Relaxed structures: amorphous SiO2/HfO2 with an oxide layer of 50% Al and 50% Li

Each slab has the added oxide between SiO2 below and HfO2 above. Learned potentials melted, quenched and relaxed it. DFT then relaxed only its middle, for up to 12 steps.

A slab (Al4Hf24Li4O104Si24), relaxed in r2SCAN:
160
Lattice="10.5 0 0 0 10.5 0 0 0 28" pbc="T T F"
O 4.412 6.795 5.278
O 7.144 5.593 5.38
O 6.762 8.245 5.418
O 9.366 8.758 5.427
O 7.743 0.365 5.612
O 1.712 7.989 5.609
O 1.966 5.513 5.814
Si 6.051 6.814 5.793
O 9.973 4.476 5.861
Si 2.872 6.86 5.999
Si 7.913 9.271 6.007
O 7.751 3.126 6.157
Si 8.308 4.665 6.183
Si 0.274 8.526 6.246
O 5.55 1.588 6.288
Si 7.18 1.645 6.487
Si 0.908 4.649 6.72
O 0.64 10.018 6.738
O 3.124 0.401 6.839
O 1.903 3.441 7.243
Si 4.538 0.977 7.406
O 5.881 6.712 7.405
O 10.245 7.582 7.446
O 8.402 5.485 7.58
O 3.268 7.054 7.577
Si 1.796 0.036 7.709
O 7.734 9.245 7.656
O 4.245 4.676 7.781
O 7.498 1.3 8.065
O 0.429 5.288 8.153
Si 4.544 6.226 8.163
Si 9.655 6.299 8.231
Si 3.195 3.532 8.255
O 5.365 10.351 8.256
O 4.045 2.17 8.364
O 1.057 1.199 8.603
Si 6.973 10.341 8.614
O 2.264 9.379 8.754
O 2.708 4.021 9.675
O 9.133 6.387 9.755
O 4.672 6.619 9.752
O 7.399 10.213 10.125
Si 0.809 1.16 10.247
Si 1.984 8.855 10.274
O 1.327 7.373 10.536
O 9.724 1.501 10.633
O 10.285 3.931 10.648
O 0.999 10.107 10.803
Si 9.359 5.275 10.907
O 3.425 8.732 10.963
Si 4.601 7.593 11.106
O 1.728 2.159 11.159
Si 2.609 3.568 11.198
O 5.924 8.508 11.223
O 8.09 4.242 11.314
Si 9.252 2.9 11.426
Si 6.526 9.982 11.518
O 5.417 0.699 11.554
Li 9.179 10.282 11.664
O 4.095 3.134 11.75
O 2.022 4.917 11.889
Si 1.245 6.381 11.893
O 10.15 6.078 12.036
Li 6.216 4.416 12.277
O 4.439 6.72 12.445
Si 4.921 1.912 12.527
O 7.634 10.062 12.622
O 9.062 2.416 12.93
O 1.755 7.242 13.121
O 6.218 2.679 13.153
O 3.851 1.328 13.56
Al 7.693 2.334 14.135
O 4.037 9.194 14.145
Hf 3.384 7.225 14.207
O 1.689 0.091 14.358
Li 1.105 2.065 14.372
Li 7.794 9.639 14.379
Si 3.351 0.1 14.517
O 9.361 6.023 14.523
O 9.927 8.682 14.478
O 0.896 3.866 14.916
O 7.576 0.901 15.115
O 8.174 3.633 15.229
Al 9.773 4.484 15.184
O 3.394 5.489 15.159
Si 9.144 7.445 15.189
Al 0.887 9.246 15.205
O 7.606 7.969 15.379
O 2.112 8.066 15.664
O 3.559 0.671 16.018
Hf 2.237 4.495 16.426
O 9.537 7.366 16.803
O 0.607 9.891 16.842
O 6.148 2.593 17.019
O 9.746 4.548 16.955
Hf 7.206 0.791 17.05
O 6.01 9.537 17.051
O 1.437 2.551 17.186
O 1.38 6.054 17.165
O 6.791 5.946 17.314
Hf 7.711 4.017 17.414
Al 2.257 7.663 17.449
Hf 2.145 0.659 17.464
Hf 7.488 7.978 17.453
O 8.645 2.115 17.72
O 3.851 6.988 17.675
O 8.469 9.843 17.683
O 3.854 4.199 17.862
O 2.927 9.28 18.027
Hf 5.143 5.924 18.538
Hf 10.169 6.002 18.498
Hf 4.894 2.616 18.597
Hf 10.347 2.815 18.576
Hf 10.13 9.31 18.598
Hf 4.792 9.644 18.624
O 3.639 1.045 18.762
O 1.013 7.776 18.921
O 0.644 0.779 19.033
O 6.157 0.803 19.009
O 8.852 7.672 19.032
O 6.019 7.855 19.048
O 6.205 4.159 19.099
O 0.981 4.397 19.118
O 8.846 4.401 19.065
O 5.022 2.559 20.719
O 10.276 2.558 20.695
O 5.021 6.059 20.718
O 10.274 6.057 20.695
O 5.021 9.558 20.719
O 10.274 9.557 20.695
O 2.304 2.551 20.904
O 7.549 2.561 20.903
O 2.303 6.053 20.902
O 7.548 6.058 20.903
O 2.303 9.554 20.905
O 7.546 9.559 20.905
Hf 1.189 0.803 21.183
Hf 6.433 0.809 21.2
Hf 1.189 4.303 21.18
Hf 6.433 4.308 21.201
Hf 1.188 7.804 21.18
Hf 6.433 7.807 21.201
Hf 3.769 2.552 22.302
Hf 9.026 2.558 22.283
Hf 3.768 6.053 22.3
Hf 9.026 6.057 22.283
Hf 3.769 9.552 22.302
Hf 9.025 9.557 22.283
O 10.318 7.808 22.65
O 2.62 0.802 22.723
O 5.064 0.806 22.675
O 7.878 0.81 22.718
O 10.316 0.807 22.651
O 2.621 4.303 22.718
O 5.064 4.306 22.676
O 7.879 4.309 22.719
O 10.319 4.304 22.651
O 2.621 7.802 22.718
O 5.064 7.804 22.675
O 7.879 7.807 22.717

A slab (Al4Hf24Li4O104Si24), relaxed in r2SCAN:
160
Lattice="10.5 0 0 0 10.5 0 0 0 28" pbc="T T F"
O 4.008 6.889 5.27
O 0.987 2.714 5.408
O 1.86 5.415 5.396
O 1.375 8.033 5.454
O 0.278 0.039 5.601
O 5.607 4.732 5.64
O 6.736 7.254 5.655
O 9.162 8.438 5.808
Si 2.464 6.873 5.867
O 5.872 1.86 5.991
Si 0.933 4.253 6.03
Si 5.41 6.345 5.964
O 9.908 4.815 6.135
Si 0.179 8.973 6.107
Si 1.073 1.298 6.26
O 6.916 9.828 6.254
Si 7.649 8.38 6.446
O 2.594 0.757 6.481
Si 6.163 3.413 6.457
O 7.766 3.491 6.476
Si 6.219 0.589 6.988
Si 8.824 4.387 7.276
O 2.664 7.051 7.487
O 1.383 4.031 7.559
O 5.21 6.527 7.563
O 4.829 0.07 7.684
O 0.377 8.959 7.705
O 0.527 1.597 7.79
Si 3.307 0.58 7.936
O 5.564 3.476 7.958
O 8.032 5.595 7.956
O 7.292 1.156 8.1
O 7.77 8.082 8.056
Si 3.836 6.4 8.414
Si 0.557 3.048 8.538
O 9.531 3.603 8.516
O 3.46 4.846 8.536
O 3.392 2.081 8.558
Si 4.21 3.451 8.822
O 2.446 10.055 8.898
Si 8.014 6.808 8.988
O 9.513 10.373 9.131
Si 0.643 9.865 9.16
Si 8.148 0.68 9.42
O 9.47 6.638 9.663
O 4.039 6.851 9.956
O 1.02 8.455 10.033
Li 2.959 8.694 10.033
O 1.072 3.062 10.066
O 6.769 6.808 10.055
O 7.111 10.217 10.259
O 8.378 1.967 10.371
O 4.968 8.953 10.447
O 4.497 3.46 10.452
O 0.921 0.457 10.582
Si 5.41 7.395 10.691
Si 10.395 7.482 10.694
O 4.873 0.993 11.055
Si 5.781 10.191 11.137
Si 1.206 1.885 11.216
O 9.338 8.582 11.218
Si 4.279 2.374 11.652
O 0.607 6.599 11.804
O 2.668 2.145 11.917
Al 8.756 1.787 12.02
Li 0.236 4.815 12.129
O 0 2.295 12.319
O 5.503 7.2 12.304
O 8.482 0.186 12.549
Si 8.992 9.187 12.639
O 5.891 9.752 12.706
O 5.066 2.773 13.027
Li 1.139 8.001 12.987
O 7.883 8.148 13.218
Si 6.276 8.276 13.321
O 8.125 2.753 13.374
O 10.298 9.159 13.599
O 0.199 4.642 13.948
Al 6.499 2.856 14.135
Li 4.422 4.556 14.184
Hf 10.069 2.629 14.547
O 1.625 7.244 14.534
O 6.32 4.477 14.742
Si 1.195 5.668 14.701
O 0.913 1.058 14.758
O 2.595 4.856 14.914
O 5.967 8.083 14.856
Al 10.152 10.158 15.014
O 8.919 0.954 15.149
O 6.403 2.16 15.923
O 8.919 3.355 16.061
O 8.987 9.116 16.085
O 3.357 2.681 16.333
O 0.686 5.864 16.303
O 8.526 6.277 16.285
Al 7.595 0.885 16.388
O 0.815 2.856 16.441
O 0.842 9.735 16.391
Hf 7.337 4.621 16.453
Hf 1.975 7.936 16.468
Hf 7.23 7.956 16.472
Hf 1.97 1.104 16.632
O 6.058 6.235 16.569
O 6.564 9.932 16.643
O 3.473 9.156 16.698
Hf 2.26 4.385 16.912
O 3.094 6.418 17.164
O 8.782 0.974 17.771
Hf 4.829 2.56 17.803
Hf 9.846 2.816 17.919
Hf 9.803 6.198 17.909
Hf 9.828 9.587 17.91
Hf 4.964 9.857 17.903
O 3.585 0.887 17.969
Hf 4.824 6.02 18.019
O 6.137 4.277 18.192
O 0.808 7.905 18.227
O 0.82 1.03 18.313
O 3.695 4.261 18.28
O 8.751 4.511 18.255
O 8.666 7.942 18.279
O 5.801 7.971 18.323
O 0.822 4.452 18.422
O 6.063 1.056 18.458
O 4.91 2.694 20.04
O 10.16 2.698 20.028
O 4.91 6.194 20.04
O 10.164 6.199 20.025
O 4.906 9.701 20.04
O 10.16 9.708 20.025
O 2.192 2.699 20.231
O 7.438 2.696 20.233
O 2.192 6.196 20.227
O 7.438 6.199 20.226
O 2.189 9.7 20.233
O 7.436 9.699 20.227
Hf 6.321 0.947 20.523
Hf 1.075 0.95 20.513
Hf 1.077 4.446 20.51
Hf 6.325 4.447 20.52
Hf 1.079 7.948 20.509
Hf 6.324 7.948 20.52
Hf 3.661 2.695 21.625
Hf 8.915 2.696 21.616
Hf 3.661 6.193 21.623
Hf 8.914 6.199 21.61
Hf 3.66 9.697 21.626
Hf 8.913 9.699 21.612
O 2.514 0.948 22.047
O 4.957 0.946 22.001
O 7.768 0.945 22.045
O 10.209 0.95 21.988
O 2.513 4.448 22.047
O 4.958 4.443 21.996
O 10.209 4.449 21.981
O 7.769 4.451 22.041
O 2.516 7.945 22.041
O 4.959 7.946 21.996
O 7.77 7.949 22.04
O 10.211 7.951 21.978

A slab (Al4Hf24Li4O104Si24), relaxed in r2SCAN:
160
Lattice="10.5 0 0 0 10.5 0 0 0 28" pbc="T T F"
O 7.545 0.778 5.266
O 10.329 0.141 5.383
O 1.851 8.677 5.494
O 4.796 1.503 5.61
O 2.401 5.958 5.712
O 2.276 0.732 5.76
O 6.737 3.185 5.778
Si 8.825 0.057 5.995
Si 6.364 1.635 6.023
O 4.416 7.71 5.995
O 8.548 8.969 5.99
Si 2.773 7.508 6.148
Si 1.202 10.078 6.088
O 6.147 5.694 6.19
O 2.776 3.269 6.27
Si 3.366 1.736 6.377
O 0.393 4.509 6.726
Si 2.027 4.667 6.68
Si 6.69 4.343 6.891
O 9.346 6.672 6.931
Si 5.548 6.995 6.952
Si 8.456 7.984 7.256
O 8.212 4.478 7.434
O 8.913 0.657 7.527
Si 9.656 5.201 7.542
O 6.854 7.806 7.464
O 6.475 1.238 7.606
O 2.497 7.604 7.747
O 0.888 9.844 7.678
O 3.584 1.217 7.893
O 5.593 3.934 8.033
O 2.55 5.073 8.168
O 4.798 6.534 8.312
Si 7.773 1.135 8.589
O 9.142 8.653 8.56
Si 3.217 6.475 8.658
Si 0.05 9.358 8.98
O 10.115 5.268 9.089
O 7.54 2.585 9.347
Si 3.824 1.25 9.471
Si 6.09 3.403 9.498
O 10.371 0.416 9.574
O 7.728 0.121 9.853
O 4.492 10.366 9.95
O 4.841 2.433 9.99
O 2.364 1.472 10.173
O 2.957 6.545 10.235
O 0.756 8.696 10.282
O 0.134 2.869 10.447
Si 0.779 1.401 10.48
Si 10.204 4.478 10.545
O 6.254 4.603 10.523
O 0.908 5.22 11.306
O 3.314 4.151 11.426
O 8.881 4.589 11.404
Si 2.485 5.522 11.431
Si 7.783 10.122 11.396
Si 4.869 10.052 11.52
O 6.373 9.392 11.638
O 9.125 9.219 11.704
Si 0.244 9.381 11.69
O 0.631 0.498 11.9
Al 7.255 4.571 11.954
O 3.858 8.946 12.018
O 4.751 0.937 12.331
O 7.922 0.783 12.53
O 6.439 2.982 12.504
Hf 4.295 2.913 12.564
O 2.717 6.315 12.808
O 1.087 8.583 12.848
Al 2.859 7.995 12.925
O 6.874 5.61 13.303
Si 7.263 1.944 13.443
Li 10.383 1.233 13.558
O 2.791 2.372 13.718
O 8.514 2.884 13.842
O 4.78 4.244 14.156
Si 5.785 5.512 14.47
O 4.956 6.913 14.618
O 2.96 8.465 14.695
O 6.465 1.473 14.814
O 10.241 10.188 14.751
Hf 0.821 8.565 14.947
O 0.256 2.301 15.184
Al 9.18 3.004 15.38
Hf 2.341 2.822 15.535
O 0.125 6.853 15.489
Li 5.563 3.305 15.62
Si 4.32 8.019 15.591
O 6.383 5.206 15.989
O 5.433 9.129 16.065
O 8.551 1.733 16.448
Hf 6.759 0.52 16.635
Hf 10.355 0.626 16.582
O 4.055 2.951 16.634
O 8.983 4.211 16.611
O 1.487 4.249 16.736
O 1.18 9.412 16.732
O 1.781 1.443 16.868
O 8.402 9.768 16.864
Hf 10.442 5.637 17.071
O 3.76 7.541 17.058
Al 7.068 5.827 17.515
O 4.913 0.456 17.624
O 8.729 6.645 17.625
Li 3.045 0.412 17.698
Li 2.977 5.66 17.66
O 6.732 2.044 18.075
O 1.308 6.608 18.138
O 6.426 7.366 18.122
Hf 5.011 8.881 18.232
Hf 8.526 3.051 18.346
O 10.219 1.817 18.38
Hf 8.295 8.478 18.399
Hf 4.668 2.514 18.509
Hf 1.52 2.949 18.521
Hf 1.464 8.469 18.481
O 7.025 4.557 18.757
O 3.23 4.24 18.913
O 10.258 4.367 18.89
O 10.175 9.319 18.882
O 3.165 9.424 18.921
O 6.772 9.746 18.905
O 3.017 1.672 19.058
O 8.465 3.177 20.55
O 1.455 8.426 20.547
O 4.964 8.425 20.547
O 8.474 8.427 20.547
O 1.462 3.175 20.554
O 4.963 3.175 20.551
O 1.462 0.454 20.741
O 4.963 0.45 20.742
O 8.465 0.453 20.738
O 1.46 5.701 20.743
O 4.962 5.7 20.744
O 8.463 5.703 20.739
Hf 3.209 4.586 21.037
Hf 6.713 4.587 21.034
Hf 10.21 4.584 21.034
Hf 3.21 9.839 21.03
Hf 6.716 9.838 21.028
Hf 10.213 9.834 21.032
Hf 1.462 1.919 22.136
Hf 4.963 1.922 22.133
Hf 8.465 1.92 22.132
Hf 1.459 7.173 22.131
Hf 4.962 7.172 22.13
Hf 8.464 7.172 22.13
O 3.213 3.215 22.509
O 6.714 3.214 22.504
O 10.209 3.212 22.508
O 3.209 8.466 22.498
O 6.715 8.465 22.498
O 10.213 8.464 22.509
O 3.212 0.773 22.557
O 6.714 0.773 22.556
O 10.213 0.769 22.559
O 3.211 6.026 22.559
O 6.713 6.025 22.557
O 10.21 6.021 22.559

A slab (Al4Hf24Li4O104Si24), relaxed in r2SCAN:
160
Lattice="10.5 0 0 0 10.5 0 0 0 28" pbc="T T F"
O 3.939 5.173 5.339
O 6.318 6.711 5.316
O 8.316 8.392 5.495
O 9.181 1.003 5.636
O 1.421 1.264 5.57
O 1.202 4.577 5.635
O 3.978 0.631 5.771
O 8.992 4.563 5.833
O 10.44 6.802 5.842
O 5.67 9.144 5.803
O 0.269 9.429 5.771
O 6.534 1.057 5.995
Si 5.37 5.598 6.008
Si 6.825 8.054 6.077
Si 0.126 0.5 6.154
O 6.305 4.277 6.164
Si 2.709 4.539 6.227
Si 9.786 8.22 6.201
Si 10.389 5.257 6.315
Si 5.329 0.082 6.445
Si 2.78 1.459 6.439
O 3.137 3.019 6.524
Si 7.97 1.132 6.718
Si 7.769 4.099 6.823
O 8.038 2.604 7.353
O 4.993 6.322 7.408
O 2.613 5.385 7.611
O 7.034 8.044 7.706
O 0.086 0.824 7.766
O 9.595 8.329 7.816
O 8.042 10.459 7.83
O 2.591 0.856 7.94
O 10.423 5.112 7.95
O 5.168 0.045 8.068
O 7.86 4.992 8.172
Si 8.206 8.943 8.395
Si 3.793 6.082 8.452
Si 1.27 0.757 8.867
Si 9.235 4.966 9.042
O 3.487 7.51 9.155
O 4.067 4.897 9.533
Si 5.235 0.615 9.632
O 1.119 2.064 9.806
O 1.131 9.908 9.773
O 4.913 2.332 9.861
O 9.403 3.603 9.878
O 9.356 6.269 9.927
O 8.308 8.818 9.988
O 4.234 9.932 10.317
O 6.597 0.569 10.417
Si 3.882 8.338 10.517
Si 4.726 3.856 10.559
Si 10.453 2.72 10.743
Si 8.914 7.507 10.811
Li 8.188 0.036 10.895
O 5.974 4.84 11.163
O 5.059 7.449 11.215
Si 1.058 9.129 11.212
O 9.59 1.429 11.336
O 10.315 8.084 11.384
O 2.486 8.361 11.421
O 7.658 6.977 11.636
Li 6.441 1.897 11.723
O 3.895 3.45 11.894
O 0.572 3.574 11.927
Si 6.146 6.369 11.854
O 0.776 10.195 12.398
Si 9.995 0.648 12.756
O 8.616 10.256 12.944
Si 4.006 3.989 13.447
O 6.081 6.335 13.446
O 6.556 1.377 13.474
O 3.594 5.516 13.464
Li 4.268 9.897 13.7
O 6.147 9.315 13.81
O 10.427 1.682 13.867
Hf 0.94 3.442 13.91
Si 7.259 10.462 13.911
O 5.439 3.683 14.037
O 1.137 5.522 13.979
Al 2.485 6.738 14.025
O 3.624 8.111 14.219
O 2.932 3.026 14.335
Li 6.61 5.007 14.79
Al 6.393 2.474 14.885
O 3.226 0.277 15.049
Hf 5.619 7.588 14.977
O 7.718 3.502 15.331
O 7.769 0.334 15.386
O 1.523 7.461 15.399
O 7.463 7.684 15.645
O 0.278 3.897 15.666
Al 3.41 1.857 15.776
Al 0.756 5.734 15.755
Hf 2.701 9.077 16.02
O 5.189 2.005 16.18
O 5.364 5.961 16.214
O 9.608 5.873 16.286
O 4.659 8.781 16.525
O 9.926 1.855 16.716
Hf 8.996 3.826 16.854
O 9.343 9.042 17.144
O 1.453 10.36 17.101
Hf 8.548 0.478 17.175
O 2.517 2.357 17.174
O 1.877 5.437 17.155
Hf 8.47 7.18 17.21
O 7.614 2.312 17.769
O 7.694 5.19 17.759
O 2.215 8.13 17.92
Hf 0.829 1.982 18.099
Hf 5.787 5.61 18.123
O 6.841 10.415 18.057
Hf 5.747 1.897 18.226
Hf 5.481 8.999 18.332
Hf 0.472 9.119 18.311
O 6.831 7.489 18.382
O 10.205 3.601 18.654
O 5.004 3.764 18.715
Hf 2.012 6.353 18.735
O 4.52 0.29 18.825
O 10.021 0.377 18.845
O 4.326 7.032 18.841
O 10.38 7.167 18.759
O 0.755 1.997 20.431
O 6.005 1.998 20.433
O 0.756 5.507 20.429
O 6.006 5.503 20.432
O 0.757 9.004 20.43
O 6.006 9.004 20.432
O 3.478 2.007 20.626
O 8.727 2.008 20.626
O 3.478 5.507 20.627
O 8.727 5.507 20.625
O 3.478 9.006 20.625
O 8.729 9.005 20.626
Hf 4.594 0.257 20.915
Hf 9.844 0.257 20.914
Hf 4.593 3.757 20.919
Hf 9.841 3.758 20.915
Hf 4.593 7.258 20.916
Hf 9.844 7.257 20.913
Hf 2.008 2.004 22.015
Hf 7.258 2.004 22.017
Hf 2.007 5.506 22.015
Hf 7.258 5.506 22.017
Hf 2.007 9.005 22.015
Hf 7.259 9.005 22.016
O 0.714 0.256 22.387
O 3.155 0.256 22.439
O 5.965 0.257 22.388
O 8.406 0.255 22.439
O 0.715 3.758 22.385
O 3.155 3.756 22.443
O 5.965 3.756 22.39
O 8.406 3.757 22.442
O 0.714 7.258 22.387
O 3.155 7.256 22.44
O 5.965 7.26 22.389
O 8.407 7.254 22.441

A slab (Al4Hf24Li4O104Si24), relaxed in r2SCAN:
160
Lattice="10.5 0 0 0 10.5 0 0 0 28" pbc="T T F"
O 1.486 5.811 5.158
O 2.027 2.975 5.414
O 1.448 0.438 5.452
O 0.643 8.482 5.514
O 9.312 0.175 5.832
O 3.98 1.221 5.829
O 10.128 4.132 5.911
Si 1.259 4.335 5.871
O 6.756 0.891 5.995
Si 2.407 1.551 6.147
Si 1.515 7.2 6.067
O 5.111 9.277 6.075
Si 0.287 9.986 6.074
O 3.102 7.544 6.281
Si 5.26 0.381 6.4
Si 8.188 0.898 6.807
Si 4.492 8.036 6.959
O 8.543 2.497 7.133
O 7.865 5.227 7.087
Si 9.067 4.085 7.166
O 5.612 6.841 7.154
O 1.867 4.511 7.374
O 0.76 6.857 7.473
O 0.387 9.993 7.697
O 2.063 1.444 7.778
O 5.217 0.581 8
Si 6.961 6.324 7.953
O 8.077 10.421 8.152
Si 0.943 5.465 8.294
O 10.018 4.666 8.417
O 7.754 7.709 8.386
O 4.125 8.691 8.415
Si 0.948 0.635 8.698
Si 7.743 9.177 9.131
Si 4.861 9.972 9.108
O 10.238 1.653 9.204
O 6.612 5.442 9.283
O 6.262 9.431 9.732
O 1.439 5.741 9.81
O 8.316 3.448 10.015
O 1.351 10.44 10.068
O 3.838 10.428 10.195
O 8.834 9.185 10.318
Si 9.494 2.34 10.51
Si 7.134 4.492 10.505
O 2.335 8.102 10.602
Li 9.805 5.053 10.66
Si 2.543 9.694 10.833
Si 1.414 6.86 11.019
O 10.311 7.195 11.106
O 0.206 3.3 11.177
O 5.874 3.875 11.257
O 7.99 5.497 11.506
Si 9.476 8.518 11.636
O 8.93 1.488 11.706
O 4.544 1.75 12.022
O 1.853 6.258 12.425
O 2.793 10.028 12.354
O 0.006 9.404 12.47
Si 5.519 2.927 12.602
O 8.236 7.964 12.565
Si 0.637 2.885 12.733
O 5.359 9.772 12.701
Si 4.161 0.358 12.805
Si 7.665 6.398 12.851
O 6.111 6.864 12.941
O 0.98 1.336 12.98
O 6.859 2.297 13.139
O 1.837 3.828 13.228
Li 4.653 5.72 13.151
Al 6.3 8.581 13.447
Al 8.473 1.94 13.514
O 9.809 3.268 13.603
Si 0.25 0.018 13.674
O 4.883 3.928 13.694
Si 1.905 5.361 13.814
O 8.319 5.723 14.118
O 9.302 0.532 14.184
O 3.678 0.839 14.222
O 3.314 5.665 14.491
O 0.714 5.578 14.888
O 1.035 9.911 14.938
O 6.735 8.654 15.053
Hf 9.357 4.473 15.313
O 8.273 2.745 15.415
Al 4.304 4.377 15.412
O 6.163 0.671 15.668
Al 4.465 1.099 15.657
Li 9.652 1.283 15.87
O 4.817 2.749 16.163
O 5.444 5.319 16.39
O 3.328 0.374 16.829
O 2.954 4.493 16.804
O 0.372 7.79 16.805
Hf 6.988 9.574 16.78
Hf 6.852 2.205 16.941
O 8.149 4.884 16.904
Hf 1.521 9.601 16.87
O 8.362 0.626 17
O 0.135 4.146 16.977
O 2.814 7.825 17.007
Hf 1.558 6.107 17.142
O 8.19 7.85 17.057
O 0.574 1.07 17.238
Li 1.657 2.772 17.278
Hf 6.752 6.391 17.434
O 5.671 8.255 17.593
O 5.964 0.573 18.093
O 5.929 3.216 18.443
Hf 4.328 4.354 18.417
Hf 9.353 4.515 18.53
Hf 9.61 7.876 18.483
Hf 9.596 0.66 18.579
Hf 4.131 0.883 18.628
Hf 4.053 7.726 18.589
O 0.371 9.5 18.62
O 0.209 6.073 18.67
O 8.661 2.587 18.834
O 2.842 6.046 18.937
O 5.385 6.082 18.882
O 3.108 2.625 18.965
O 8.316 9.557 19.049
O 8.151 6.146 19.062
O 3.218 9.6 19.068
O 4.19 0.847 20.693
O 9.437 0.857 20.681
O 4.194 4.35 20.691
O 9.439 4.354 20.685
O 4.194 7.842 20.696
O 9.441 7.851 20.686
O 1.663 0.842 20.877
O 6.91 0.857 20.885
O 1.664 4.342 20.879
O 6.912 4.359 20.89
O 1.668 7.841 20.884
O 6.912 7.854 20.888
Hf 2.78 2.594 21.171
Hf 8.025 2.607 21.17
Hf 2.782 6.09 21.174
Hf 8.027 6.106 21.174
Hf 2.78 9.593 21.175
Hf 8.025 9.606 21.168
Hf 0.19 0.845 22.265
Hf 5.441 0.852 22.279
Hf 0.191 4.343 22.268
Hf 5.441 4.352 22.281
Hf 0.192 7.843 22.27
Hf 5.443 7.85 22.283
O 4.147 2.602 22.648
O 9.398 2.602 22.641
O 9.396 6.1 22.647
O 9.394 9.606 22.639
O 1.339 2.591 22.692
O 6.59 2.603 22.701
O 1.337 6.09 22.693
O 4.144 6.094 22.656
O 6.589 6.106 22.707
O 1.335 9.592 22.693
O 4.144 9.599 22.654
O 6.587 9.604 22.698

A slab (Al4Hf24Li4O104Si24), relaxed in r2SCAN:
160
Lattice="10.5 0 0 0 10.5 0 0 0 28" pbc="T T F"
O 3.78 10.468 5.248
O 1.109 0.936 5.326
O 9.047 0.356 5.537
O 6.567 9.819 5.506
O 8.426 7.992 5.665
Si 2.573 0.771 6.007
Si 8.095 9.594 6.038
Si 10.237 1.318 6.161
O 10.096 2.97 6.171
O 6.473 6.124 6.163
Si 5.128 10.182 6.172
O 3.135 2.263 6.346
O 8.878 5.301 6.41
Si 7.968 6.648 6.52
O 5.051 3.951 6.691
O 5.435 1.147 6.854
Si 4.541 2.48 7.142
Si 9.962 4.317 7.134
O 4.681 8.892 7.057
Si 5.628 5.337 7.314
O 0.673 5.413 7.413
O 2.347 10.496 7.443
O 10.433 0.871 7.716
O 8.275 9.634 7.651
O 2.32 7.533 7.832
O 4.578 6.407 7.922
O 7.896 7.128 8.089
Si 3.906 7.888 8.07
Si 0.96 6.769 8.307
O 10.276 7.886 8.295
Si 1.273 0.52 8.547
Li 7.94 2.971 8.531
O 6.603 4.826 8.512
O 9.624 3.639 8.581
Si 8.754 8.41 8.603
O 4.354 2.448 8.748
O 1.834 1.887 9.28
O 4.161 8.447 9.547
O 1.033 9.974 9.727
Li 0.293 3.071 9.774
Si 3.168 2.709 9.857
O 1.133 6.38 9.861
O 2.543 4.197 10.006
O 8.395 8.784 10.081
O 7.041 2.912 10.173
Si 6.705 4.592 10.16
O 8.145 5.16 10.739
Si 1.597 5.22 10.866
O 5.43 4.969 10.951
O 8.135 0.684 11.125
Si 3.928 8.739 11.102
O 0.244 4.361 11.235
O 3.554 2.238 11.358
O 2.327 8.542 11.443
Si 8.568 9.645 11.423
Si 1.155 9.7 11.355
O 4.242 10.297 11.392
Si 7.535 2.131 11.526
Si 9.2 4.591 11.847
O 10.128 9.57 11.81
O 1.749 0.538 12.047
O 4.902 7.858 12.026
O 8.77 3.012 12.149
O 2.339 5.861 12.134
Li 4.441 5.86 12.11
Si 3.345 0.865 12.214
O 6.297 2.012 12.546
O 7.692 8.941 12.529
O 9.289 5.53 13.103
Al 6.29 8.169 13.074
Al 1.877 6.965 13.447
O 1.008 8.469 13.668
O 3.645 0.716 13.793
O 6.224 6.616 13.983
Si 6.091 2.483 14.101
O 6.698 3.987 14.173
O 4.53 2.885 14.437
O 3.322 7.121 14.533
O 5.94 9.143 14.541
O 0.993 6.058 14.711
O 9.452 0.039 14.835
Al 9.739 5.66 14.811
Al 10.264 8.891 14.815
O 6.855 1.38 14.988
Si 3.47 1.796 15.049
Hf 10.379 1.914 15.047
Si 6.56 5.353 14.968
O 1.85 2.064 15.07
O 9.631 3.71 15.104
O 9.184 7.506 15.137
Hf 5.027 7.693 15.581
O 7.998 5.474 15.701
Hf 7.382 10.101 15.908
O 5.431 5.644 16.153
Hf 1.97 7.183 16.187
O 0.687 8.787 16.344
O 4.053 1.519 16.527
O 3.585 8.593 16.602
O 6.612 8.072 16.809
O 9.998 2.018 16.926
O 10.119 5.629 16.941
Hf 8.477 7.148 17.112
Hf 8.67 3.879 17.151
O 8.784 9.209 17.181
O 2.5 5.665 17.254
O 6.936 3.032 17.379
O 6.613 0.334 17.515
Hf 5.368 1.865 18.031
O 7.449 5.622 18.13
O 1.754 0.022 18.298
Hf 0.062 9.144 18.298
Hf 5.498 5.524 18.371
O 1.712 7.769 18.407
Hf 0.757 1.801 18.526
O 1.784 3.465 18.499
Hf 0.979 5.241 18.465
Hf 3.27 9.074 18.492
O 4.717 3.765 18.828
O 9.751 3.789 18.863
O 4.514 7.274 18.884
O 9.597 7.383 18.858
Li 6.743 9.445 18.867
O 4.409 0.219 18.954
O 9.78 0.38 18.996
O 0.509 2.027 20.54
O 5.762 2.027 20.545
O 0.513 5.523 20.538
O 5.762 5.529 20.546
O 0.512 9.024 20.539
O 5.765 9.024 20.544
O 3.237 2.03 20.742
O 8.483 2.028 20.733
O 3.235 5.53 20.74
O 8.485 5.531 20.733
O 3.235 9.031 20.741
O 8.487 9.028 20.734
Hf 4.351 0.28 21.033
Hf 9.6 0.28 21.021
Hf 4.351 3.781 21.03
Hf 9.599 3.779 21.019
Hf 4.349 7.282 21.032
Hf 9.601 7.279 21.02
Hf 1.764 2.028 22.126
Hf 7.017 2.026 22.127
Hf 1.763 5.527 22.126
Hf 7.018 5.529 22.127
Hf 1.762 9.028 22.127
Hf 7.019 9.025 22.127
O 0.471 0.278 22.495
O 5.725 0.278 22.502
O 8.166 0.278 22.549
O 0.47 3.779 22.494
O 5.723 3.781 22.503
O 8.164 3.779 22.546
O 0.469 7.279 22.495
O 5.723 7.283 22.502
O 2.91 0.279 22.557
O 2.911 3.779 22.554
O 2.909 7.279 22.555
O 8.166 7.277 22.55
